Relaxed surfaces of La2Sc2O (P4/mmm)

Miller indices refer to the conventional cell with roughly a = 5.3 Å, c = 4.3 Å. A slab's termination, or an adsorbate's site, needn't be the most stable one. Unless it was free, the lattice is the bulk crystal's, which may come from another functional.

A (100) slab with N added as an adsorbate (La8NO4Sc8), relaxed in RPBE with the first 10 atoms held:
21
Lattice="4.2499 5.4352 0 -4.2499 5.4352 0 0 0 23.7929" pbc="T T F"
O -2.125 5.435 6.531
O 2.125 5.435 6.531
Sc 0 0 6.596
La -2.125 2.718 6.59
La 2.125 2.718 6.59
Sc 0 5.435 6.596
Sc 0 2.718 9.288
La -2.125 5.435 9.288
La 2.125 5.435 9.288
Sc 0 8.153 9.288
Sc 0 0.001 12.004
La -2.125 2.718 12
La 2.125 2.719 12.033
Sc 0 5.436 12.004
O -2.125 5.425 12.057
O 2.125 5.447 12.056
La -2.125 5.29 14.623
La 2.125 5.583 14.622
N -2.125 2.72 14.677
Sc -0.063 2.719 14.702
Sc 0.063 8.154 14.702

A (100) slab with N added as an adsorbate (La8NO4Sc8), relaxed in RPBE with the first 10 atoms held:
21
Lattice="4.2499 5.4352 0 -4.2499 5.4352 0 0 0 23.7929" pbc="T T F"
O -2.125 5.435 6.531
O 2.125 5.435 6.531
Sc 0 0 6.596
La -2.125 2.718 6.59
La 2.125 2.718 6.59
Sc 0 5.435 6.596
Sc 0 2.718 9.288
La -2.125 5.435 9.288
La 2.125 5.435 9.288
Sc 0 8.153 9.288
Sc 0 5.435 11.804
La -2.125 2.718 11.995
La 2.125 2.718 11.995
O -2.078 5.435 12.049
O 2.078 5.435 12.049
Sc 0 0 12.299
La -1.769 5.434 14.631
La 1.769 5.436 14.631
N 0 0 14.705
Sc 0.001 2.126 14.697
Sc -0.001 8.745 14.697
